Relaxed structures: C2/c Ta2O5(100) on P42/mbc SeO2(100)

3 cells of Ta2O5(100) on 2 of SeO2(100), with [010] along [001]; the film is strained by +4.6% and −0.3% in the plane and −1.4% along its normal. The learned potential PET-MAD placed the film on the substrate, for up to three pairs of terminations. DFT then relaxed up to 6 Å on each side of the interface, with the rest of the substrate held and the rest of the film rigid, and the same atoms of each slab alone.

The interface (170 O, 40 Se and 36 Ta atoms), relaxed in r2SCAN+rVV10:
246
Lattice="5.0592 0 0 0 16.4874 0 0 0 53.76" pbc="T T F"
O 5.044 2.524 6.75
O 5.044 10.768 6.75
Se 5.049 2.302 8.323
Se 5.049 10.546 8.323
O 1.252 0.961 8.509
O 3.795 0.953 8.523
O 1.252 9.204 8.509
O 3.795 9.197 8.523
O 2.537 3.682 8.682
O 2.537 11.926 8.682
Se 2.529 5.262 9.041
Se 2.529 13.506 9.041
Se 2.516 1.067 9.746
Se 2.516 9.311 9.746
O 1.21 5.241 10.249
O 2.512 7.723 10.207
O 1.21 13.484 10.249
O 2.512 15.967 10.207
O 3.812 5.259 10.294
O 3.812 13.502 10.294
Se 5.05 6.588 10.43
Se 5.05 14.831 10.43
O 5.055 1.466 11.094
O 5.055 9.709 11.094
O 0.01 6.756 12.041
O 0.01 14.999 12.041
Se 5.058 1.723 12.698
Se 5.058 9.966 12.698
O 1.27 3.013 12.758
O 3.791 3.016 12.761
O 1.27 11.256 12.758
O 3.791 11.26 12.761
O 2.53 0.502 13.046
O 2.53 8.746 13.046
Se 2.53 7.13 13.331
Se 2.53 15.373 13.331
Se 2.53 3.008 14.049
Se 2.53 11.251 14.049
O 2.53 4.624 14.333
O 2.53 12.868 14.333
Se 0 5.824 14.636
O 1.265 7.114 14.621
O 3.794 7.114 14.621
Se 0 14.068 14.636
O 1.265 15.357 14.621
O 3.794 15.357 14.621
O 0 2.704 15.248
O 0 10.948 15.248
O 0 5.539 16.253
O 0 13.783 16.253
O 1.265 1.13 16.881
O 3.794 1.13 16.881
Se 0 2.42 16.865
O 1.265 9.374 16.881
O 3.794 9.374 16.881
Se 0 10.664 16.865
O 2.53 3.619 17.168
O 2.53 11.863 17.168
Se 2.53 5.236 17.453
Se 2.53 13.48 17.453
Se 2.53 1.114 18.17
Se 2.53 9.358 18.17
O 2.53 7.741 18.455
O 2.53 15.985 18.455
O 1.265 5.252 18.742
O 3.794 5.252 18.742
O 1.265 13.495 18.742
O 3.794 13.495 18.742
Se 0 6.542 18.758
Se 0 14.786 18.758
O 0 1.417 19.37
O 0 9.661 19.37
O 0 6.826 20.375
O 0 15.07 20.375
Se 0 1.702 20.986
O 1.265 2.992 21.002
O 3.794 2.992 21.002
Se 0 9.946 20.986
O 1.265 11.236 21.002
O 3.794 11.236 21.002
O 2.53 0.502 21.29
O 2.53 8.746 21.29
Se 2.53 7.13 21.574
Se 2.53 15.373 21.574
Se 2.53 3.008 22.292
Se 2.53 11.251 22.292
O 2.517 4.61 22.592
O 2.542 12.854 22.592
Se 0.011 5.81 22.841
O 1.259 7.119 22.845
Se 5.049 14.053 22.841
O 3.8 15.362 22.846
O 3.795 7.096 22.863
O 1.264 15.34 22.864
O 4.808 2.682 23.582
O 0.253 10.924 23.583
O 0.052 5.476 24.433
O 5.006 13.719 24.433
O 1.348 1.494 25.139
O 3.712 9.738 25.138
Se 5.034 2.647 25.199
Se 0.026 10.891 25.199
O 2.799 3.742 25.622
O 2.26 11.986 25.617
O 3.965 1.255 25.709
O 1.095 9.498 25.707
Se 2.786 5.365 25.829
Se 2.274 13.609 25.826
Se 2.409 1.248 26.631
O 2.792 7.88 26.62
Se 2.651 9.491 26.629
O 2.268 16.125 26.622
Se 0.254 6.785 26.768
Se 4.807 15.03 26.769
O 1.444 5.428 26.991
O 3.616 13.673 26.988
O 4.05 5.503 27.105
O 1.011 13.748 27.103
O 0.363 7.618 28.145
O 4.697 15.864 28.146
O 2.554 0.864 29.399
O 2.505 9.107 29.399
O 2.491 3.58 29.495
O 2.568 11.824 29.495
O 2.675 6.348 29.561
O 2.384 14.592 29.561
O 5.04 3.459 30.053
O 0.02 11.702 30.054
Ta 3.699 4.868 30.243
Ta 1.327 7.614 30.169
Ta 1.361 13.111 30.243
Ta 3.732 15.857 30.169
Ta 1.376 2.138 30.262
Ta 3.683 10.382 30.262
O 0.036 0.761 30.362
O 0.123 6.155 30.379
O 5.022 9.004 30.362
O 4.937 14.399 30.38
O 1.952 2.212 32.045
O 3.153 4.88 32.04
O 1.908 7.725 31.994
O 3.107 10.456 32.045
O 1.906 13.123 32.04
O 3.151 15.969 31.994
O 4.805 1.284 33.397
O 0.273 4.032 33.407
O 4.796 6.777 33.394
O 0.254 9.528 33.397
O 4.786 12.276 33.406
O 0.263 15.02 33.395
Ta 1.267 8.035 33.746
Ta 3.792 16.279 33.746
Ta 1.261 2.539 33.795
Ta 3.802 5.29 33.787
Ta 3.798 10.783 33.795
Ta 1.257 13.533 33.787
O 2.181 0.718 34.53
O 2.887 3.467 34.542
O 2.178 6.215 34.524
O 2.878 8.962 34.53
O 2.171 11.71 34.542
O 2.881 14.46 34.524
O 0.351 2.388 35.668
O 4.708 5.137 35.668
O 0.351 7.884 35.668
O 4.708 10.633 35.668
O 0.351 13.38 35.668
O 4.708 16.129 35.668
Ta 1.257 0.554 36.432
Ta 3.801 3.302 36.432
Ta 1.257 6.049 36.432
Ta 3.801 8.798 36.432
Ta 1.257 11.545 36.432
Ta 3.801 14.294 36.432
O 2.781 1.836 36.817
O 2.278 4.585 36.818
O 2.781 7.332 36.817
O 2.278 10.081 36.818
O 2.781 12.828 36.817
O 2.278 15.576 36.818
O 0.552 0.973 38.162
O 4.508 3.718 38.161
O 0.552 6.469 38.162
O 4.508 9.214 38.161
O 0.552 11.964 38.162
O 4.508 14.71 38.161
O 2.78 0.109 39.506
O 2.281 2.856 39.508
O 2.78 5.605 39.506
O 2.281 8.352 39.508
O 2.78 11.101 39.506
O 2.281 13.848 39.508
Ta 1.256 1.393 39.89
Ta 3.802 4.14 39.888
Ta 1.256 6.888 39.89
Ta 3.802 9.636 39.888
Ta 1.256 12.384 39.89
Ta 3.802 15.131 39.888
O 4.708 2.305 40.656
O 0.351 5.054 40.656
O 4.708 7.801 40.656
O 0.351 10.55 40.656
O 4.708 13.296 40.656
O 0.351 16.045 40.656
O 2.179 1.222 41.779
O 2.88 3.969 41.779
O 2.179 6.718 41.779
O 2.88 9.464 41.779
O 2.179 12.214 41.779
O 2.88 14.96 41.779
Ta 3.801 2.136 42.537
Ta 1.259 4.884 42.537
Ta 3.801 7.632 42.537
Ta 1.259 10.38 42.537
Ta 3.801 13.127 42.537
Ta 1.259 15.876 42.537
O 4.785 0.645 42.923
O 0.273 3.394 42.921
O 4.785 6.141 42.923
O 0.273 8.89 42.921
O 4.785 11.637 42.923
O 0.273 14.386 42.921
O 3.169 2.516 44.289
O 1.886 5.262 44.291
O 3.169 8.011 44.289
O 1.886 10.758 44.291
O 3.169 13.507 44.289
O 1.886 16.254 44.291
Ta 3.688 2.553 46.106
Ta 1.36 5.301 46.106
Ta 3.688 8.049 46.106
Ta 1.36 10.796 46.106
Ta 3.688 13.544 46.106
Ta 1.36 16.292 46.106
O 0.046 1.237 46.194
O 5 3.985 46.199
O 0.046 6.732 46.194
O 5 9.481 46.199
O 0.046 12.228 46.194
O 5 14.977 46.199
O 2.577 1.132 46.819
O 2.469 3.88 46.819
O 2.577 6.628 46.819
O 2.469 9.375 46.819
O 2.577 12.124 46.819
O 2.469 14.871 46.819

The strained slab of C2/c Ta2O5(100) alone (90 O and 36 Ta atoms), relaxed in r2SCAN+rVV10:
126
Lattice="5.0592 0 0 0 16.4874 0 0 0 30.72" pbc="T T F"
O 2.581 0.751 6.699
O 2.475 3.499 6.699
O 2.581 6.248 6.699
O 2.475 8.995 6.699
O 2.581 11.743 6.699
O 2.475 14.491 6.699
O 0.046 0.655 7.354
Ta 1.367 2.074 7.41
O 5.01 3.403 7.355
Ta 3.69 4.822 7.41
O 0.046 6.151 7.354
Ta 1.367 7.57 7.41
O 5.01 8.899 7.355
Ta 3.689 10.318 7.41
O 0.046 11.647 7.354
Ta 1.367 13.066 7.41
O 5.01 14.395 7.354
Ta 3.689 15.814 7.41
O 1.893 2.121 9.224
O 3.166 4.869 9.224
O 1.893 7.617 9.224
O 3.165 10.365 9.224
O 1.893 13.113 9.224
O 3.165 15.861 9.224
O 4.789 1.223 10.608
O 0.273 3.971 10.608
O 4.788 6.719 10.608
O 0.273 9.467 10.608
O 4.788 12.215 10.608
O 0.273 14.963 10.608
Ta 1.262 2.474 10.979
Ta 3.799 5.222 10.979
Ta 1.262 7.97 10.979
Ta 3.799 10.718 10.979
Ta 1.262 13.466 10.979
Ta 3.799 16.214 10.979
O 2.176 0.652 11.735
O 2.885 3.401 11.735
O 2.176 6.148 11.735
O 2.885 8.897 11.735
O 2.176 11.644 11.735
O 2.885 14.393 11.735
O 0.352 2.322 12.871
O 4.71 5.071 12.871
O 0.352 7.818 12.871
O 4.71 10.567 12.871
O 0.352 13.314 12.871
O 4.71 16.063 12.871
Ta 1.259 0.488 13.636
Ta 3.803 3.236 13.635
Ta 1.259 5.984 13.636
Ta 3.803 8.732 13.635
Ta 1.259 11.479 13.636
Ta 3.803 14.228 13.635
O 2.783 1.77 14.02
O 2.28 4.519 14.021
O 2.783 7.266 14.02
O 2.28 10.015 14.021
O 2.783 12.762 14.02
O 2.28 15.511 14.021
O 0.554 0.907 15.365
O 4.51 3.652 15.364
O 0.554 6.403 15.365
O 4.51 9.148 15.364
O 0.554 11.898 15.365
O 4.51 14.644 15.364
O 2.781 0.043 16.709
O 2.283 2.79 16.71
O 2.781 5.539 16.709
O 2.283 8.286 16.71
O 2.781 11.035 16.709
O 2.283 13.782 16.71
Ta 1.258 1.327 17.093
Ta 3.803 4.074 17.091
Ta 1.258 6.823 17.093
Ta 3.803 9.57 17.091
Ta 1.258 12.318 17.093
Ta 3.803 15.066 17.091
O 4.71 2.239 17.859
O 0.352 4.988 17.859
O 4.71 7.735 17.859
O 0.352 10.484 17.859
O 4.71 13.231 17.859
O 0.352 15.98 17.859
O 2.18 1.156 18.982
O 2.882 3.903 18.981
O 2.18 6.652 18.982
O 2.882 9.399 18.981
O 2.18 12.148 18.982
O 2.882 14.894 18.981
Ta 3.803 2.07 19.74
Ta 1.261 4.818 19.74
Ta 3.803 7.566 19.74
Ta 1.261 10.314 19.74
Ta 3.803 13.061 19.74
Ta 1.261 15.81 19.74
O 4.787 0.579 20.126
O 0.275 3.329 20.124
O 4.787 6.075 20.126
O 0.275 8.824 20.124
O 4.787 11.571 20.126
O 0.275 14.32 20.124
O 3.171 2.45 21.492
O 1.888 5.196 21.494
O 3.171 7.946 21.492
O 1.888 10.692 21.494
O 3.171 13.441 21.492
O 1.888 16.188 21.494
Ta 3.69 2.487 23.309
Ta 1.362 5.235 23.309
Ta 3.69 7.983 23.309
Ta 1.362 10.731 23.309
Ta 3.69 13.478 23.309
Ta 1.362 16.226 23.309
O 0.048 1.171 23.397
O 5.002 3.919 23.402
O 0.048 6.667 23.397
O 5.002 9.415 23.402
O 0.048 12.162 23.397
O 5.002 14.911 23.402
O 2.579 1.066 24.022
O 2.47 3.814 24.022
O 2.579 6.562 24.022
O 2.47 9.309 24.022
O 2.579 12.058 24.022
O 2.47 14.805 24.022
